Relaxed structures from a DFT study of Al(NMe2)3 adsorbed on α-quartz SiO2(0001) with 9.7 geminal silanols per nm²

They can include metastable forms and reference structures, such as a clean host or a free molecule. Learned potentials proposed many of the starting structures, and made any amorphous part.

A slab (AlC6H46N3O84Si35), relaxed in r2SCAN+rVV10 with the first 56 atoms held:
175
Lattice="12.8783 0 0 -6.4392 11.153 0 0 0 33" pbc="T T F"
O 4.898 0.035 5
H 0.004 0.703 5.009
O 0.299 1.628 5
H 8.283 2.296 5.009
O 8.578 3.221 5
H 3.683 3.89 5.009
O 3.978 4.815 5
H -0.916 5.483 5.009
O -0.621 6.408 5
H 7.363 7.076 5.009
O 7.658 8.001 5
H 2.764 8.669 5.009
O 3.058 9.595 5
H -1.836 10.263 5.009
H 6.634 0.006 5.192
H 2.035 1.599 5.192
H 10.314 3.192 5.192
H 5.714 4.786 5.192
H 1.115 6.379 5.192
H -3.485 7.972 5.192
H 4.794 9.565 5.192
O 7.541 0.274 5.441
O 2.942 1.867 5.441
O -1.658 3.46 5.441
O 6.621 5.053 5.441
O 2.022 6.647 5.441
O -2.578 8.24 5.441
O 5.701 9.833 5.441
Si 4.106 0.968 6.098
Si -0.493 2.562 6.098
Si 7.786 4.155 6.098
Si 3.187 5.748 6.098
Si -1.413 7.341 6.098
Si 6.866 8.935 6.098
Si 2.267 10.528 6.098
O 9.677 0.513 6.697
O 5.077 2.107 6.697
O 0.478 3.7 6.697
O 8.757 5.293 6.697
O 4.157 6.887 6.697
O -0.442 8.48 6.697
O -5.042 10.073 6.697
O -0.869 1.538 7.291
O 7.41 3.131 7.291
O 2.81 4.724 7.291
O -1.789 6.317 7.291
O 6.49 7.911 7.291
O 1.891 9.504 7.291
O -2.709 11.097 7.291
Si 10.744 0.739 7.89
Si 6.144 2.333 7.89
Si 1.545 3.926 7.89
Si -3.054 5.519 7.89
Si 5.224 7.113 7.89
Si 0.625 8.706 7.89
Si -3.974 10.299 7.89
O 10.309 4.09 8.447
O 4.802 10.464 8.446
O 6.578 0.905 8.489
O 1.986 2.512 8.513
O 5.698 5.683 8.452
O 1.12 7.31 8.533
O -3.479 8.899 8.53
O 10.058 1.565 9.089
O 5.466 3.165 9.094
O 0.864 4.786 9.086
O 9.178 6.363 9.107
O 4.534 7.927 9.094
O -0.077 9.539 9.089
O -4.662 11.143 9.088
Si 4.479 9.438 9.647
Si 1.734 1.471 9.725
Si 10.017 3.07 9.663
Si 5.423 4.665 9.672
Si 0.843 6.263 9.736
Si -3.738 7.85 9.737
Si -0.131 11.029 9.706
O 3.003 9.67 10.242
O 8.554 3.309 10.294
O 3.971 4.868 10.342
O 4.869 0.06 10.423
O 0.286 1.647 10.435
O -0.589 6.514 10.44
O 7.665 8.053 10.376
O 7.461 0.129 10.807
O 2.898 1.724 10.821
O -1.724 3.312 10.783
O 6.554 4.937 10.788
O 5.592 9.65 10.794
O 1.97 6.432 10.894
O -2.624 8.063 10.903
Si 7.862 4.243 11.418
Si 6.905 8.995 11.443
Si 2.347 10.591 11.398
Si 4.182 1.037 11.521
Si -0.455 2.625 11.494
Si 3.276 5.725 11.517
Si -1.308 7.407 11.587
O 9.891 0.526 11.852
O 8.924 5.357 11.904
O -4.95 10.154 11.912
O 5.27 2.101 12.03
O 0.616 3.728 11.97
O 4.329 6.8 12.091
O -0.279 8.475 12.201
O 7.451 3.409 12.72
O 1.995 9.723 12.694
O 3.623 0.253 12.837
O -0.987 1.885 12.836
O 2.876 4.764 12.773
O -1.769 6.457 12.836
O 6.471 8.193 12.777
Si 10.642 0.918 13.229
Si -4.081 10.493 13.224
Si 6.251 2.467 13.306
Si 1.479 4.087 13.297
Si -3.12 5.653 13.26
Si 5.248 7.287 13.331
Si 0.724 8.984 13.4
H 4.427 3.706 13.684
H -0.284 5.432 13.666
O 10.319 4.355 14.039
O 5.035 10.86 13.954
H 0.349 0.012 14.05
O 1.3 0.297 14.132
O 6.906 1.318 14.142
H 9.864 3.49 14.089
O 0.581 5.242 14.066
O 6.028 6.108 14.125
H -3.85 8.334 14.116
O -3.558 9.27 14.091
H 8.608 1.501 14.174
O 9.601 1.688 14.202
O 5.242 3.5 14.17
H 5.718 5.181 14.22
H 7.892 6.42 14.237
O 8.847 6.632 14.202
H 1.119 6.849 14.207
O 1.48 7.757 14.165
H 4.657 9.976 14.154
O 1.835 2.9 14.277
H 3.359 8.057 14.286
O 4.325 8.227 14.297
H 0.123 10.959 14.314
O -0.032 9.962 14.404
H 3.951 1.968 15.04
H -0.365 3.245 15.197
Al 1.515 1.605 15.509
H -2.481 10.792 15.642
H -5.625 9.761 15.771
N 3.503 1.696 15.916
N -0.063 2.882 16.102
H 11.356 1.353 16.175
C 4.143 0.434 16.36
H 5.222 0.577 16.444
H 1.193 4.556 16.423
H 3.434 3.731 16.475
C -1.261 2.261 16.712
H 10.778 2.959 16.676
C -5.52 10.124 16.791
N 1.088 0.406 16.85
C 3.83 2.791 16.858
C 0.326 4.085 16.878
H -0.491 4.81 16.896
H 4.911 2.887 16.965
H -4.67 9.578 17.238
H 3.721 0.146 17.321
H 6.457 9.81 17.344
H -1.044 2.002 17.744
H 3.389 2.569 17.83
H 0.558 3.789 17.9
C 1.158 0.801 18.235
H 1.257 1.884 18.349
H 2.016 0.347 18.767
H 0.263 0.496 18.804
